Relaxed structures: Pmc21 AlGaN2(100) [wurtzite (11-20)] on Cm AlGa3N4(010) [wurtzite (11-20)]

2 cells of AlGaN2(100) on 1 of AlGa3N4(010), with [010] along [001]; the film is strained by +1.0% and +0.7% in the plane and −0.4% along its normal. The learned potential PET-MAD placed the film on the substrate, for up to three pairs of terminations. DFT then relaxed up to 6 Å on each side of the interface, with the rest of the substrate held and the rest of the film rigid, and the same atoms of each slab alone.

The strained slab of Pmc21 AlGaN2(100) [wurtzite (11-20)] alone (24 Al, 24 Ga and 48 N atoms), relaxed in r2SCAN+rVV10:
96
Lattice="5.4754 0 0 0.0009 10.2742 0 0 0 30.24" pbc="T T F"
N 0.964 0.734 6.539
N 2.703 3.302 6.538
N 0.965 5.871 6.539
N 2.704 8.439 6.538
Al 1.111 2.499 6.747
Al 2.557 5.067 6.747
Al 1.111 7.636 6.747
Al 2.557 10.205 6.747
Ga 5.475 0.041 8.042
Ga 3.668 2.61 8.041
Ga 5.475 5.178 8.042
Ga 3.668 7.747 8.041
N 3.629 0.639 8.094
N 0.038 3.208 8.093
N 3.63 5.776 8.094
N 0.038 8.345 8.094
Al 2.736 0.033 9.678
N 0.958 0.696 9.656
Al 0.931 2.602 9.678
N 2.709 3.264 9.655
Al 2.737 5.17 9.678
N 0.959 5.833 9.656
Al 0.931 7.739 9.678
N 2.709 8.401 9.655
Ga 0.016 0.034 11.22
N 3.63 0.628 11.228
Ga 3.651 2.598 11.218
N 0.036 3.201 11.226
Ga 0.016 5.171 11.22
N 3.631 5.766 11.228
Ga 3.652 7.735 11.218
N 0.036 8.338 11.226
Al 2.738 0.028 12.786
N 0.967 0.704 12.787
Al 0.924 2.607 12.786
N 2.704 3.259 12.785
Al 2.738 5.165 12.786
N 0.968 5.841 12.787
Al 0.925 7.744 12.786
N 2.704 8.396 12.785
Ga 0.01 0.039 14.352
N 3.622 0.622 14.352
Ga 3.65 2.597 14.351
N 0.035 3.205 14.351
Ga 0.011 5.176 14.352
N 3.623 5.759 14.352
Ga 3.65 7.734 14.351
N 0.035 8.343 14.351
Al 2.738 0.028 15.917
N 0.967 0.704 15.917
Al 0.924 2.607 15.916
N 2.704 3.259 15.916
Al 2.738 5.165 15.917
N 0.968 5.841 15.917
Al 0.925 7.744 15.916
N 2.704 8.396 15.916
Ga 0.01 0.039 17.482
N 3.622 0.622 17.482
Ga 3.65 2.597 17.481
N 0.035 3.205 17.481
Ga 0.011 5.176 17.482
N 3.623 5.759 17.482
Ga 3.65 7.734 17.481
N 0.035 8.343 17.481
Al 2.734 0.03 19.042
N 0.962 0.7 19.043
Al 0.925 2.603 19.04
N 2.697 3.265 19.041
Al 2.734 5.168 19.042
N 0.962 5.837 19.043
Al 0.925 7.74 19.04
N 2.697 8.402 19.041
Ga 0.002 0.032 20.584
N 3.611 0.625 20.608
Ga 3.655 2.6 20.583
N 0.047 3.195 20.608
Ga 0.002 5.17 20.584
N 3.611 5.762 20.608
Ga 3.656 7.737 20.583
N 0.047 8.332 20.608
Al 2.713 0.036 22.206
N 0.957 0.705 22.182
Al 0.945 2.604 22.205
N 2.7 3.274 22.181
Al 2.714 5.173 22.206
N 0.957 5.843 22.182
Al 0.946 7.742 22.205
N 2.7 8.411 22.181
Ga 3.829 2.481 23.514
Ga 5.302 5.05 23.514
Ga 3.83 7.618 23.514
Ga 5.303 10.187 23.514
N 3.624 0.669 23.692
N 0.031 3.238 23.691
N 3.624 5.806 23.692
N 0.032 8.375 23.691

The interface (36 Al, 60 Ga and 96 N atoms), relaxed in r2SCAN+rVV10:
192
Lattice="5.4754 0 0 0.0009 10.2742 0 0 0 50.4" pbc="T T F"
N 0.877 0.645 7.123
N 2.756 3.216 7.231
N 0.904 5.853 7.165
N 2.712 8.364 7.178
Ga 1.083 2.449 7.387
Ga 2.538 5.029 7.372
Al 1.093 7.612 7.406
Ga 2.558 10.172 7.375
Ga 5.45 0.002 8.691
N 3.646 0.691 8.731
Al 3.665 2.589 8.724
N 5.436 3.203 8.741
Ga 5.462 5.155 8.692
N 3.65 5.781 8.733
Ga 3.67 7.72 8.702
N 0.036 8.324 8.756
Ga 2.737 0.014 10.349
N 0.9 0.633 10.312
Ga 0.919 2.582 10.349
N 2.783 3.173 10.33
Ga 2.731 5.136 10.342
N 0.909 5.814 10.317
Al 0.922 7.716 10.348
N 2.714 8.336 10.325
N 3.658 0.689 11.905
Al 3.653 2.587 11.905
N 5.441 3.205 11.905
Ga 0.01 5.158 11.905
N 3.652 5.774 11.905
Ga 3.652 7.718 11.905
N 0.042 8.312 11.905
Ga 0.001 10.273 11.905
Ga 2.747 0.021 13.486
N 0.914 0.637 13.486
Ga 0.914 2.581 13.486
N 2.779 3.175 13.486
Ga 2.738 5.136 13.486
N 0.921 5.827 13.486
Al 0.916 7.724 13.486
N 2.704 8.342 13.486
N 3.658 0.689 15.067
Al 3.653 2.587 15.067
N 5.441 3.205 15.067
Ga 0.01 5.158 15.067
N 3.652 5.774 15.067
Ga 3.652 7.718 15.067
N 0.042 8.312 15.067
Ga 0.001 10.273 15.067
Ga 2.747 0.021 16.648
N 0.914 0.637 16.648
Ga 0.914 2.581 16.648
N 2.779 3.175 16.648
Ga 2.738 5.136 16.648
N 0.921 5.827 16.648
Al 0.916 7.724 16.648
N 2.704 8.342 16.648
N 3.658 0.689 18.228
Al 3.653 2.587 18.228
N 5.441 3.205 18.228
Ga 0.01 5.158 18.228
N 3.652 5.774 18.228
Ga 3.652 7.718 18.228
N 0.042 8.312 18.228
Ga 0.001 10.273 18.228
Ga 2.746 0.021 19.804
N 0.915 0.64 19.806
Ga 0.915 2.582 19.802
N 2.774 3.179 19.804
Ga 2.738 5.137 19.805
N 0.923 5.824 19.806
Al 0.919 7.724 19.801
N 2.706 8.345 19.804
Ga 0 0.001 21.383
N 3.659 0.689 21.382
Al 3.654 2.589 21.379
N 5.442 3.21 21.378
Ga 0.009 5.159 21.383
N 3.653 5.779 21.382
Ga 3.655 7.721 21.38
N 0.038 8.317 21.372
Al 0.919 7.726 22.942
Ga 2.745 0.023 22.958
N 0.915 0.645 22.961
Ga 0.916 2.585 22.952
N 2.775 3.183 22.953
Ga 2.738 5.14 22.959
N 0.921 5.826 22.965
N 2.704 8.347 22.956
Ga 0.001 0.016 24.543
N 3.654 0.693 24.535
Al 3.652 2.592 24.528
N 5.442 3.203 24.528
Ga 0.009 5.154 24.54
N 3.652 5.782 24.536
Ga 3.653 7.725 24.531
N 0.024 8.338 24.487
Ga 2.75 0.03 26.119
Ga 0.915 2.59 26.11
N 2.776 3.186 26.102
Ga 2.749 5.148 26.122
Ga 0.917 7.728 26.106
N 2.763 8.348 26.144
N 0.903 0.633 26.152
N 0.907 5.77 26.152
Al 5.473 0.026 27.685
N 3.706 0.697 27.678
Al 3.665 2.596 27.669
N 5.437 3.265 27.67
Al 5.474 5.164 27.685
N 3.704 5.831 27.675
Al 3.666 7.732 27.68
N 5.435 8.4 27.667
Ga 2.75 0.027 29.236
N 0.89 0.624 29.242
Ga 0.913 2.594 29.233
N 2.774 3.194 29.232
Ga 2.749 5.164 29.236
N 0.89 5.763 29.242
Ga 0.914 7.732 29.232
N 2.774 8.331 29.239
Al 5.474 0.028 30.799
N 3.702 0.698 30.798
Al 3.663 2.6 30.796
N 5.438 3.262 30.796
Al 5.475 5.165 30.799
N 3.702 5.834 30.798
Al 3.664 7.737 30.799
N 5.438 8.399 30.796
Ga 2.751 0.034 32.36
N 0.887 0.617 32.36
Ga 0.915 2.592 32.359
N 2.775 3.201 32.359
Ga 2.751 5.171 32.36
N 0.887 5.755 32.36
Ga 0.915 7.729 32.359
N 2.775 8.338 32.359
Al 0.003 0.023 33.925
N 3.707 0.699 33.925
Al 3.664 2.602 33.924
N 5.444 3.254 33.923
Al 0.003 5.16 33.925
N 3.708 5.836 33.925
Al 3.665 7.739 33.924
N 5.445 8.391 33.923
Ga 2.751 0.034 35.49
N 0.887 0.617 35.49
Ga 0.915 2.592 35.489
N 2.775 3.201 35.489
Ga 2.751 5.171 35.49
N 0.887 5.755 35.49
Ga 0.915 7.729 35.489
N 2.775 8.338 35.489
Al 0.003 0.023 37.055
N 3.707 0.699 37.055
Al 3.664 2.602 37.054
N 5.444 3.254 37.054
Al 0.003 5.16 37.055
N 3.708 5.836 37.055
Al 3.665 7.739 37.054
N 5.445 8.391 37.054
Ga 2.753 0.031 38.616
N 0.893 0.625 38.613
Ga 0.918 2.596 38.618
N 2.777 3.197 38.614
Ga 2.753 5.168 38.616
N 0.893 5.762 38.613
Ga 0.918 7.733 38.618
N 2.778 8.334 38.614
Al 5.475 0.026 40.158
N 3.696 0.689 40.183
Al 3.671 2.595 40.157
N 5.449 3.257 40.183
Al 5.475 5.163 40.158
N 3.696 5.826 40.183
Al 3.672 7.732 40.157
N 5.449 8.394 40.183
N 0.896 0.635 41.745
N 2.772 3.202 41.744
N 0.897 5.772 41.745
N 2.773 8.339 41.744
Ga 2.738 0.034 41.795
Ga 0.93 2.604 41.797
Ga 2.739 5.171 41.795
Ga 0.931 7.741 41.797
Al 3.848 2.495 43.081
Al 5.295 5.063 43.082
Al 3.849 7.632 43.081
Al 5.295 10.2 43.082
N 3.705 0.731 43.293
N 5.437 3.3 43.293
N 3.706 5.868 43.293
N 5.438 8.438 43.293

The strained slab of Pmc21 AlGaN2(100) [wurtzite (11-20)] alone (24 Al, 24 Ga and 48 N atoms), relaxed in r2SCAN+rVV10:
96
Lattice="5.4754 0 0 0.0009 10.2742 0 0 0 30.24" pbc="T T F"
N 0.9 0.674 6.546
N 2.764 3.243 6.546
N 0.9 5.811 6.546
N 2.764 8.38 6.546
Ga 1.083 2.49 6.711
Ga 2.581 5.059 6.711
Ga 1.084 7.627 6.711
Ga 2.581 10.196 6.711
Al 5.461 0.043 8.029
Al 3.679 2.611 8.029
Al 5.461 5.18 8.029
Al 3.679 7.749 8.029
N 3.704 0.713 8.057
N 5.435 3.282 8.057
N 3.704 5.851 8.057
N 5.436 8.419 8.057
Ga 2.744 0.032 9.646
N 0.879 0.628 9.636
Ga 0.919 2.6 9.646
N 2.784 3.198 9.635
Ga 2.745 5.17 9.646
N 0.88 5.765 9.636
Ga 0.92 7.737 9.646
N 2.785 8.335 9.636
Al 5.475 0.035 11.194
N 3.702 0.704 11.197
Al 3.664 2.607 11.195
N 5.438 3.269 11.198
Al 5.475 5.172 11.194
N 3.703 5.841 11.197
Al 3.665 7.744 11.195
N 5.439 8.406 11.198
Ga 2.751 0.041 12.759
N 0.887 0.624 12.759
Ga 0.915 2.599 12.758
N 2.775 3.207 12.758
Ga 2.752 5.178 12.759
N 0.888 5.761 12.759
Ga 0.915 7.736 12.758
N 2.776 8.344 12.758
Al 0.003 0.03 14.324
N 3.708 0.706 14.324
Al 3.665 2.609 14.323
N 5.445 3.261 14.323
Al 0.004 5.167 14.324
N 3.708 5.843 14.324
Al 3.665 7.746 14.323
N 5.445 8.398 14.323
Ga 2.751 0.041 15.889
N 0.887 0.624 15.889
Ga 0.915 2.599 15.888
N 2.775 3.207 15.888
Ga 2.752 5.178 15.889
N 0.888 5.761 15.889
Ga 0.915 7.736 15.888
N 2.776 8.344 15.888
Al 0.003 0.03 17.454
N 3.708 0.706 17.454
Al 3.665 2.609 17.453
N 5.445 3.261 17.453
Al 0.004 5.167 17.454
N 3.708 5.843 17.454
Al 3.665 7.746 17.453
N 5.445 8.398 17.453
Ga 2.753 0.038 19.015
N 0.893 0.631 19.013
Ga 0.918 2.603 19.017
N 2.778 3.203 19.013
Ga 2.754 5.175 19.015
N 0.894 5.768 19.013
Ga 0.919 7.74 19.017
N 2.778 8.341 19.013
Al 0 0.033 20.558
N 3.696 0.695 20.582
Al 3.672 2.601 20.557
N 5.449 3.263 20.582
Al 0 5.17 20.558
N 3.697 5.832 20.582
Al 3.672 7.739 20.557
N 5.45 8.4 20.582
N 0.897 0.641 22.145
N 2.773 3.209 22.143
N 0.897 5.778 22.145
N 2.774 8.346 22.143
Ga 2.739 0.04 22.195
Ga 0.931 2.61 22.197
Ga 2.739 5.178 22.195
Ga 0.932 7.748 22.197
Al 3.849 2.502 23.481
Al 5.295 5.07 23.482
Al 3.849 7.639 23.481
Al 5.296 10.207 23.482
N 3.706 0.738 23.692
N 5.438 3.307 23.692
N 3.706 5.875 23.692
N 5.438 8.444 23.692
